Relaxed surfaces of FeAl6 (Cmcm)

Miller indices refer to the conventional cell with roughly a = 7.4 Å, b = 6.4 Å, c = 8.7 Å. A slab's termination, or an adsorbate's site, needn't be the most stable one. Unless it was free, the lattice is the bulk crystal's, which may come from another functional.

A (111) slab with Cl added as an adsorbate (72 Al, 1 Cl and 12 Fe atoms), relaxed in r2SCAN with the first 42 atoms held:
85
Lattice="9.7724 0 0 0.6854 9.9405 0 0 0 25.6307" pbc="T T F"
Al 4.122 7.181 5.899
Al 9.008 7.181 5.899
Al 2.755 9.656 5.957
Al 7.641 9.656 5.957
Al 2.723 2.873 6.123
Al 7.609 2.873 6.123
Al 0.376 4.569 6.218
Al 5.262 4.569 6.218
Al 0.324 1.75 6.411
Al 5.211 1.75 6.411
Fe 5.124 9.351 6.578
Fe 10.011 9.351 6.578
Al 1.582 7.445 7.04
Al 6.468 7.445 7.04
Al 2.835 5.252 7.301
Al 7.721 5.252 7.301
Al 3.355 1.007 8.114
Al 8.242 1.007 8.114
Fe 4.061 3.411 8.234
Fe 8.948 3.411 8.234
Al 1.574 9.73 8.449
Al 6.46 9.73 8.449
Al 4.089 8.173 8.514
Al 8.976 8.173 8.514
Al 1.575 3.02 8.68
Al 6.461 3.02 8.68
Al 5.267 5.597 8.721
Al 10.153 5.597 8.721
Al 3.148 4.869 10.064
Al 8.035 4.869 10.064
Al 1.969 7.393 10.052
Al 6.855 7.393 10.052
Al 4.465 2.294 10.419
Al 9.351 2.294 10.419
Al 2.043 0.726 10.494
Al 6.93 0.726 10.494
Fe 4.35 7.017 10.69
Fe 9.236 7.017 10.69
Al 5.182 9.447 10.824
Al 10.068 9.447 10.824
Al 0.732 5.106 11.366
Al 5.618 5.106 11.366
Al 2.09 3 11.766
Al 6.989 3.004 11.755
Al 3.217 8.606 12.299
Al 8.101 8.6 12.296
Fe 3.362 1.087 12.43
Fe 8.256 1.087 12.437
Al 0.781 7.389 12.643
Al 5.669 7.382 12.642
Al 3.257 5.824 12.704
Al 8.147 5.811 12.744
Al 4.56 3.234 13.041
Al 0.864 0.712 13.082
Al 5.738 0.705 13.067
Al 9.462 3.241 13.087
Al 2.437 2.52 14.405
Al 7.337 2.488 14.37
Al 1.272 5.095 14.442
Al 6.133 5.064 14.436
Al 4.311 9.874 14.614
Al 9.21 9.856 14.618
Al 1.96 8.292 14.689
Al 6.837 8.321 14.676
Fe 3.665 4.69 14.851
Fe 8.539 4.694 14.996
Al 4.393 7.084 15.053
Al 9.263 7.078 15.088
Al 4.844 2.829 15.784
Al 9.768 2.846 15.861
Al 1.25 0.656 16.068
Al 6.15 0.677 16.094
Fe 3.293 8.709 16.546
Fe 8.162 8.7 16.545
Al 7.338 6.353 16.692
Al 7.277 3.449 16.844
Al 2.522 6.361 16.752
Al 2.491 3.601 16.92
Al 4.96 5.169 17.028
Al 9.947 5.195 17.058
Al 3.594 0.931 17.23
Al 0.776 8.416 17.178
Al 5.669 8.419 17.183
Al 8.485 0.911 17.252
Cl 8.787 5.254 18.95

A (111) slab with OH added as an adsorbate (72 Al, 12 Fe, 1 H and 1 O atoms), relaxed in r2SCAN with the first 42 atoms held:
86
Lattice="9.7724 0 0 0.6854 9.9405 0 0 0 25.6307" pbc="T T F"
Al 4.122 7.181 5.899
Al 9.008 7.181 5.899
Al 2.755 9.656 5.957
Al 7.641 9.656 5.957
Al 2.723 2.873 6.123
Al 7.609 2.873 6.123
Al 0.376 4.569 6.218
Al 5.262 4.569 6.218
Al 0.324 1.75 6.411
Al 5.211 1.75 6.411
Fe 5.124 9.351 6.578
Fe 10.011 9.351 6.578
Al 1.582 7.445 7.04
Al 6.468 7.445 7.04
Al 2.835 5.252 7.301
Al 7.721 5.252 7.301
Al 3.355 1.007 8.114
Al 8.242 1.007 8.114
Fe 4.061 3.411 8.234
Fe 8.948 3.411 8.234
Al 1.574 9.73 8.449
Al 6.46 9.73 8.449
Al 4.089 8.173 8.514
Al 8.976 8.173 8.514
Al 1.575 3.02 8.68
Al 6.461 3.02 8.68
Al 5.267 5.597 8.721
Al 10.153 5.597 8.721
Al 3.148 4.869 10.064
Al 8.035 4.869 10.064
Al 1.969 7.393 10.052
Al 6.855 7.393 10.052
Al 4.465 2.294 10.419
Al 9.351 2.294 10.419
Al 2.043 0.726 10.494
Al 6.93 0.726 10.494
Fe 4.35 7.017 10.69
Fe 9.236 7.017 10.69
Al 5.182 9.447 10.824
Al 10.068 9.447 10.824
Al 0.732 5.106 11.366
Al 5.618 5.106 11.366
Al 2.102 3.003 11.744
Al 6.983 3.003 11.765
Al 3.215 8.598 12.301
Al 8.103 8.607 12.302
Fe 3.369 1.088 12.436
Fe 8.25 1.091 12.427
Al 0.787 7.383 12.639
Al 5.665 7.387 12.644
Al 3.255 5.806 12.739
Al 8.146 5.821 12.704
Al 0.85 0.698 13.068
Al 5.752 0.718 13.085
Al 4.581 3.241 13.085
Al 9.46 3.239 13.057
Al 2.441 2.496 14.348
Al 7.323 2.535 14.406
Al 6.158 5.11 14.435
Al 1.265 5.095 14.483
Al 4.315 9.857 14.613
Al 9.188 9.891 14.613
Al 1.94 8.299 14.689
Al 6.834 8.307 14.686
Fe 8.551 4.702 14.869
Fe 3.664 4.689 14.972
Al 9.251 7.101 15.031
Al 4.342 7.082 15.07
Al 9.72 2.841 15.806
Al 4.874 2.852 15.864
Al 1.249 0.675 16.077
Al 6.138 0.673 16.07
Fe 3.271 8.718 16.546
Fe 8.177 8.718 16.544
Al 2.376 3.413 16.805
Al 7.412 6.377 16.766
Al 7.374 3.609 16.938
Al 2.577 6.332 16.892
Al 5.077 5.202 17.018
Al 9.872 5.214 17.027
Al 3.586 0.918 17.243
Al 8.482 0.924 17.236
Al 0.795 8.379 17.172
Al 5.656 8.436 17.155
O 3.758 5.602 18.251
H 3.939 6.172 19.009

A (100) slab with Cl added as an adsorbate (36 Al, 1 Cl and 6 Fe atoms), relaxed in r2SCAN with the first 24 atoms held:
43
Lattice="6.4072 0 0 0 8.6838 0 0 0 24.2026" pbc="T T F"
Al 0 0 5.919
Al 0 4.342 5.919
Al 4.634 2.171 5.969
Al 1.773 6.513 5.969
Al 2.322 0.894 6.883
Al 2.322 3.448 6.883
Al 4.086 5.236 6.883
Al 4.086 7.79 6.883
Fe 0.318 2.171 7.246
Fe 6.089 6.513 7.246
Al 0 0 8.458
Al 0 4.342 8.458
Al 4.599 2.171 8.576
Al 1.808 6.513 8.576
Al 3.204 0 9.509
Al 1.4 2.171 9.462
Al 3.204 4.342 9.509
Al 5.007 6.513 9.462
Al 5.464 0.851 10.851
Fe 3.458 2.171 10.851
Al 5.464 3.491 10.851
Al 0.943 5.193 10.851
Fe 2.949 6.513 10.851
Al 0.943 7.833 10.851
Al 3.204 0 12.204
Al 3.204 4.342 12.192
Al 1.403 2.151 12.256
Al 5.004 6.533 12.256
Al 4.603 2.17 13.103
Al 1.804 6.514 13.103
Al 0 4.342 13.233
Al 0 0 13.33
Fe 0.307 2.174 14.482
Fe 6.101 6.51 14.482
Al 2.319 0.894 14.834
Al 2.313 3.459 14.806
Al 4.094 5.225 14.806
Al 4.088 7.789 14.834
Al 4.613 2.236 15.682
Al 1.794 6.447 15.682
Al 0 4.342 15.767
Al 0 0 15.964
Cl 0 0 18.111

A (100) slab (36 Al and 6 Fe atoms), relaxed in r2SCAN with the first 24 atoms held:
42
Lattice="6.4072 0 0 0 8.6838 0 0 0 24.2026" pbc="T T F"
Al 0 0 5.919
Al 0 4.342 5.919
Al 4.634 2.171 5.969
Al 1.773 6.513 5.969
Al 2.322 0.894 6.883
Al 2.322 3.448 6.883
Al 4.086 5.236 6.883
Al 4.086 7.79 6.883
Fe 0.318 2.171 7.246
Fe 6.089 6.513 7.246
Al 0 0 8.458
Al 0 4.342 8.458
Al 4.599 2.171 8.576
Al 1.808 6.513 8.576
Al 3.204 0 9.509
Al 1.4 2.171 9.462
Al 3.204 4.342 9.509
Al 5.007 6.513 9.462
Al 5.464 0.851 10.851
Fe 3.458 2.171 10.851
Al 5.464 3.491 10.851
Al 0.943 5.193 10.851
Fe 2.949 6.513 10.851
Al 0.943 7.833 10.851
Al 3.112 0.045 12.191
Al 1.399 2.274 12.245
Al 3.296 4.387 12.191
Al 5.008 6.615 12.245
Al 4.596 2.123 13.137
Al 1.812 6.464 13.137
Al 0.142 0.049 13.253
Al 6.265 4.39 13.253
Fe 0.325 2.242 14.474
Fe 6.082 6.583 14.474
Al 2.348 3.528 14.653
Al 4.06 7.87 14.651
Al 2.325 0.992 15.045
Al 4.082 5.335 15.047
Al 4.637 2.377 15.733
Al 1.77 6.722 15.733
Al 6.305 0.114 15.773
Al 0.102 4.455 15.773

A (100) slab with OH added as an adsorbate (36 Al, 6 Fe, 1 H and 1 O atoms), relaxed in r2SCAN with the first 24 atoms held:
44
Lattice="6.4072 0 0 0 8.6838 0 0 0 24.2026" pbc="T T F"
Al 0 0 5.919
Al 0 4.342 5.919
Al 4.634 2.171 5.969
Al 1.773 6.513 5.969
Al 2.322 0.894 6.883
Al 2.322 3.448 6.883
Al 4.086 5.236 6.883
Al 4.086 7.79 6.883
Fe 0.318 2.171 7.246
Fe 6.089 6.513 7.246
Al 0 0 8.458
Al 0 4.342 8.458
Al 4.599 2.171 8.576
Al 1.808 6.513 8.576
Al 3.204 0 9.509
Al 1.4 2.171 9.462
Al 3.204 4.342 9.509
Al 5.007 6.513 9.462
Al 5.464 0.851 10.851
Fe 3.458 2.171 10.851
Al 5.464 3.491 10.851
Al 0.943 5.193 10.851
Fe 2.949 6.513 10.851
Al 0.943 7.833 10.851
Al 1.371 2.085 12.218
Al 3.102 4.292 12.207
Al 5.009 6.401 12.231
Al 3.281 8.641 12.157
Al 4.619 2.189 13.145
Al 1.8 6.584 13.163
Al 0.161 4.288 13.253
Al 6.321 8.63 13.26
Fe 6.077 6.428 14.433
Al 2.383 0.893 14.519
Fe 0.328 2.097 14.511
Al 4.005 5.2 14.691
Al 4.129 7.759 14.898
Al 2.306 3.354 15.234
Al 4.628 1.947 15.752
Al 6.249 4.232 15.752
Al 1.666 6.245 15.802
Al 0.133 8.548 15.808
O 1.259 7.668 17.031
H 1.991 8.17 17.415

A (100) slab with OH added as an adsorbate (36 Al, 6 Fe, 1 H and 1 O atoms), relaxed in r2SCAN with the first 24 atoms held:
44
Lattice="6.4072 0 0 0 8.6838 0 0 0 24.2026" pbc="T T F"
Al 0 0 5.919
Al 0 4.342 5.919
Al 4.634 2.171 5.969
Al 1.773 6.513 5.969
Al 2.322 0.894 6.883
Al 2.322 3.448 6.883
Al 4.086 5.236 6.883
Al 4.086 7.79 6.883
Fe 0.318 2.171 7.246
Fe 6.089 6.513 7.246
Al 0 0 8.458
Al 0 4.342 8.458
Al 4.599 2.171 8.576
Al 1.808 6.513 8.576
Al 3.204 0 9.509
Al 1.4 2.171 9.462
Al 3.204 4.342 9.509
Al 5.007 6.513 9.462
Al 5.464 0.851 10.851
Fe 3.458 2.171 10.851
Al 5.464 3.491 10.851
Al 0.943 5.193 10.851
Fe 2.949 6.513 10.851
Al 0.943 7.833 10.851
Al 1.395 2.075 12.232
Al 3.106 4.297 12.184
Al 5.028 6.408 12.225
Al 3.276 8.647 12.171
Al 4.584 2.206 13.127
Al 1.819 6.571 13.221
Al 6.304 8.626 13.217
Al 0.146 4.292 13.257
Fe 0.296 2.075 14.458
Fe 6.11 6.437 14.513
Al 2.337 0.837 14.642
Al 4.065 5.14 14.597
Al 4.099 7.729 14.813
Al 2.272 3.386 15.033
Al 4.599 1.967 15.719
Al 0.056 8.565 15.729
Al 6.23 4.166 15.773
Al 1.7 6.123 15.894
O 2.282 6.635 17.439
H 3.027 6.209 17.864
